Relaxed surfaces of Ga4SbAs3 (P-43m)

Miller indices refer to the conventional cell with roughly a = 5.9 Å. A slab's termination, or an adsorbate's site, needn't be the most stable one. Unless it was free, the lattice is the bulk crystal's, which may come from another functional.

A (110) slab (9 As, 12 Ga and 3 Sb atoms), relaxed in r2SCAN+rVV10 with the first 8 atoms held:
24
Lattice="5.7641 0 0 0 8.1517 0 0 0 24.5373" pbc="T T F"
Sb 0 0 11.216
Ga 4.275 2.106 11.216
As 0 4.076 11.216
Ga 4.275 6.046 11.216
Ga 1.489 4.076 13.186
Ga 1.489 0 13.321
As 2.882 2.038 13.254
As 2.882 6.114 13.254
Sb 0.192 4.076 6.733
As 0.118 0 6.984
Ga 4.688 1.995 7.639
Ga 4.688 6.156 7.639
Ga 1.477 0 9.053
Ga 1.39 4.076 9.122
As 2.842 2.063 9.208
As 2.842 6.089 9.208
As 5.72 0 15.273
Ga 4.235 1.961 15.334
Sb 5.748 4.076 15.327
Ga 4.235 6.191 15.334
Ga 1.776 0 16.876
Ga 1.996 4.076 16.953
As 3.071 1.963 17.515
As 3.071 6.189 17.515

A (100) slab (18 As, 24 Ga and 6 Sb atoms), relaxed in r2SCAN+rVV10:
48
Lattice="5.7641 0 0 0 11.5282 0 0 0 31.5723" pbc="T T F"
Sb 5.086 11.121 6.938
As 3.2 9.176 7.163
Ga 1.348 10.217 8.54
Ga 4.256 1.319 8.774
Ga 2.307 3.376 8.82
Ga 4.047 7.714 8.871
As 2.888 5.749 9.825
As 0.04 2.886 9.922
As 2.725 0.011 10.15
As 0.137 8.67 10.07
Ga 4.325 4.335 11.318
Ga 1.568 7.187 11.399
Ga 4.249 10.028 11.405
Ga 1.424 1.558 11.509
Sb 5.706 0.009 12.927
As 2.908 2.955 12.884
Sb 0.029 5.756 12.889
As 2.903 8.617 12.912
Ga 4.234 1.521 14.396
Ga 1.511 4.29 14.411
Ga 4.31 7.249 14.392
Ga 1.477 10.035 14.369
As 2.85 0.015 15.775
As 5.758 2.887 15.781
As 2.914 5.779 15.798
As 0.006 8.651 15.791
Ga 1.454 1.485 17.18
Ga 4.287 4.271 17.203
Ga 1.53 7.285 17.176
Ga 4.253 10.054 17.161
Sb 0.058 5.773 18.645
As 2.861 2.852 18.66
As 2.856 8.719 18.689
Sb 5.735 11.52 18.683
Ga 4.34 7.322 20.063
Ga 4.196 1.422 20.173
Ga 1.515 4.264 20.167
Ga 1.44 10.099 20.254
As 3.039 5.775 21.423
As 5.627 2.906 21.502
As 5.724 8.65 21.65
As 2.876 11.513 21.748
Ga 1.717 1.95 22.701
Ga 1.508 7.083 22.798
Ga 3.457 9.14 22.752
Ga 4.416 4.453 23.032
As 2.565 3.412 24.409
Sb 0.678 5.357 24.634

A (331) slab (24 As, 32 Ga and 8 Sb atoms), relaxed in r2SCAN+rVV10 with the first 24 atoms held:
64
Lattice="8.1517 0 0 4.0758 17.7662 0 0 0 25.2006" pbc="T T F"
Ga 2.106 2.291 11.107
Ga 6.046 2.291 11.107
Ga 8.152 11.283 11.063
Ga 4.076 11.252 11.195
As 4.076 3.74 11.449
Sb 8.152 3.74 11.449
As 6.114 12.623 11.449
As 10.19 12.623 11.449
Ga 2.106 7.901 12.43
Ga 6.046 7.901 12.43
Ga 8.152 16.893 12.386
Ga 4.076 16.862 12.517
As 2.038 0.468 12.771
As 6.114 0.468 12.771
As 4.076 9.351 12.771
Sb 8.152 9.351 12.771
Ga 4.076 4.737 13.708
Ga 8.152 4.706 13.84
Ga 6.046 13.512 13.752
Ga 10.257 13.512 13.752
As 2.038 6.078 14.093
As 6.114 6.078 14.093
As 4.076 14.961 14.093
Sb 8.152 14.961 14.093
Sb 4.076 5.024 7.126
As 8.152 4.934 7.323
Ga 8.152 17.53 7.609
Ga 1.971 3.618 7.733
Ga 6.18 3.618 7.733
Sb 4.076 10.629 8.542
As 2.217 1.429 8.752
As 5.935 1.429 8.752
As 8.152 10.372 8.811
Ga 8.152 0.604 8.876
Ga 6.1 9.106 9.082
Ga 10.203 9.106 9.082
Ga 4.076 5.565 9.744
Ga 8.152 5.686 9.682
Sb 4.076 15.956 9.916
As 8.152 16.093 9.978
As 2.067 6.955 10.149
As 6.084 6.955 10.149
Ga 6.274 14.652 10.251
Ga 10.029 14.652 10.251
Ga 1.966 1.347 15.129
Ga 6.186 1.347 15.129
Ga 4.076 10.395 15.05
Ga 8.152 10.913 15.314
As 8.152 2.792 15.404
Sb 4.076 2.83 15.501
As 5.976 11.916 15.523
As 10.327 11.916 15.523
As 8.152 8.545 15.777
Ga 4.076 16.388 16.058
Ga 8.152 16.549 16.142
Ga 2.11 7.248 16.273
Ga 6.041 7.248 16.273
As 6.054 17.462 16.97
As 10.25 17.462 16.97
Sb 4.076 8.772 17.076
Ga 8.152 4.384 17.26
Ga 4.076 4.653 17.395
As 1.932 5.557 18.112
As 6.22 5.557 18.112

A (210) slab (12 As, 16 Ga and 4 Sb atoms), relaxed in r2SCAN+rVV10 with the first 13 atoms held:
32
Lattice="5.7641 0 0 0 12.8889 0 0 0 25.2142" pbc="T T F"
Ga 1.489 7.067 10.426
Sb 0 2.578 11.007
As 2.882 9.022 11.007
Ga 1.489 10.977 11.587
Ga 4.275 4.575 11.673
As 2.882 0 12.296
As 0 6.444 12.296
Ga 4.275 8.314 12.919
Ga 1.489 1.912 13.004
As 2.882 3.867 13.584
Sb 0 10.311 13.584
Ga 1.489 5.821 14.165
Ga 4.275 12.309 14.25
As 2.426 9.933 7.426
Sb 0.542 8.048 8.1
As 3.022 1.211 8.266
Ga 1.74 12.017 8.408
Ga 4.32 9.561 9.027
Ga 2.037 3.11 9.45
As 3.083 5.289 9.671
As 5.599 11.573 9.818
Ga 4.23 0.603 10.307
As 2.916 7.728 14.909
As 0.042 1.282 14.98
Ga 4.485 3.311 15.308
Ga 1.543 9.669 15.582
Ga 2.263 1.694 16.232
As 2.735 11.842 16.215
Ga 4.751 7.214 16.384
Sb 0.288 5.002 16.529
Ga 4.506 10.579 16.986
As 0.242 8.949 17.635

A (310) slab (36 As, 48 Ga and 12 Sb atoms), relaxed in r2SCAN+rVV10:
96
Lattice="11.5282 0 0 0 18.2277 0 0 0 25.2772" pbc="T T F"
As 2.359 4.152 7.245
As 2.371 13.027 7.271
Sb 0.461 2.25 7.637
Sb 5.896 2.099 7.684
As 5.789 10.979 7.831
As 0.569 11.352 7.829
Ga 4.902 8.775 8.035
Ga 4.957 17.956 7.95
Ga 1.908 15.058 8.481
Ga 6.802 16.406 8.537
Ga 1.631 6 8.554
Ga 6.632 7.129 8.639
As 8.76 8.22 8.719
Ga 4.098 3.528 8.941
Ga 4.144 12.427 8.924
As 8.833 17.608 8.868
As 2.744 8.133 8.999
As 2.849 17.269 9.002
Ga 10.454 3.461 9.339
Ga 10.546 12.44 9.322
Ga 7.312 10.068 9.595
Ga 1.38 0.968 9.832
Ga 7.203 1.012 9.766
Ga 1.478 10.161 9.814
Sb 5.698 14.423 9.809
As 5.573 5.351 9.919
Sb 11.38 14.756 9.984
As 11.372 5.555 10.091
Ga 9.817 7.383 10.738
As 8.614 2.785 10.779
As 8.67 11.813 10.751
As 2.839 2.671 10.869
Ga 4.163 7.171 10.86
Ga 4.258 16.371 10.887
Ga 9.847 16.677 10.862
As 2.875 11.838 10.951
As 5.736 0.016 11.625
Sb 5.761 9.139 11.584
As 0.007 0.061 11.694
Ga 1.436 4.533 11.748
Ga 7.169 4.612 11.654
Sb 11.495 9.148 11.681
Ga 7.234 13.608 11.748
Ga 1.398 13.629 11.84
Ga 4.262 1.727 12.605
Ga 10.045 1.813 12.568
As 8.547 6.416 12.585
As 8.576 15.508 12.607
As 2.783 6.344 12.692
Ga 4.281 10.946 12.71
Ga 10.026 11.033 12.672
As 2.812 15.479 12.67
Ga 7.162 17.358 13.437
Ga 7.201 8.227 13.529
Ga 1.47 17.379 13.529
Sb 5.731 3.611 13.596
Ga 1.405 8.147 13.623
As 5.771 12.698 13.583
Sb 11.525 3.621 13.694
As 11.5 12.744 13.652
As 8.639 0.922 14.326
Ga 9.927 5.588 14.417
As 8.603 10.088 14.409
Ga 4.083 14.31 14.415
Ga 10.022 14.616 14.39
As 2.906 0.947 14.526
Ga 4.052 5.377 14.539
As 2.85 9.974 14.498
As 5.608 7.204 15.186
Sb 5.616 16.231 15.293
As 11.337 7.408 15.358
Ga 7.145 11.792 15.445
Ga 7.242 2.598 15.463
Ga 1.439 11.747 15.511
Sb 11.462 16.564 15.468
Ga 1.547 2.692 15.682
Ga 4.69 9.298 15.938
Ga 4.782 0.319 15.955
As 8.508 4.626 16.278
Ga 9.862 9.231 16.336
As 8.613 13.718 16.275
Ga 9.908 0.332 16.353
As 3.069 13.379 16.409
As 2.996 4.539 16.558
Ga 0.868 5.631 16.638
Ga 7.395 6.76 16.723
Ga 1.038 14.581 16.74
Ga 7.672 15.929 16.796
Ga 10.666 3.984 17.242
Ga 10.721 13.031 17.327
As 6.333 1.407 17.448
As 0.025 1.781 17.446
Sb 6.225 10.509 17.64
Sb 0.132 10.66 17.593
As 8.123 8.607 18.032
As 8.135 17.96 18.007

A (110) slab (18 As, 24 Ga and 6 Sb atoms), relaxed in r2SCAN+rVV10:
48
Lattice="8.1517 0 0 0 11.5282 0 0 0 26.6429" pbc="T T F"
As 2.119 8.507 7.042
As 6.032 8.507 7.042
Ga 0 9.473 7.59
Ga 4.076 9.734 7.701
Sb 0 5.575 8.823
Sb 0 0.14 9.043
As 4.076 5.715 8.97
Ga 2.092 7.129 9.168
Ga 6.06 7.129 9.168
As 4.076 0.094 9.299
Ga 2.104 1.372 9.82
Ga 6.048 1.372 9.82
Ga 4.076 4.522 11.058
Ga 0 4.542 11.185
As 1.999 8.693 11.171
As 6.152 8.693 11.171
Ga 4.076 10.019 11.314
As 2.039 3.118 11.42
As 6.113 3.118 11.42
Ga 0 10.151 11.352
Ga 1.958 7.383 13.243
Ga 6.193 7.383 13.243
As 0 0.124 13.341
As 0 5.888 13.302
Sb 4.076 5.873 13.287
Sb 4.076 0.109 13.356
Ga 1.958 1.619 13.399
Ga 6.193 1.619 13.399
As 2.039 8.882 15.223
As 6.113 8.882 15.223
Ga 4.076 4.255 15.329
Ga 0 4.387 15.291
As 1.999 2.929 15.472
As 6.152 2.929 15.472
Ga 0 10.306 15.458
Ga 4.076 10.286 15.585
Ga 2.104 7.136 16.823
Ga 6.048 7.136 16.823
As 4.076 5.858 17.344
Ga 2.092 1.364 17.475
Ga 6.06 1.364 17.475
Sb 0 5.904 17.6
As 4.076 11.479 17.673
Sb 0 11.339 17.82
Ga 4.076 3.97 18.941
Ga 0 3.709 19.053
As 2.119 2.743 19.601
As 6.032 2.743 19.601
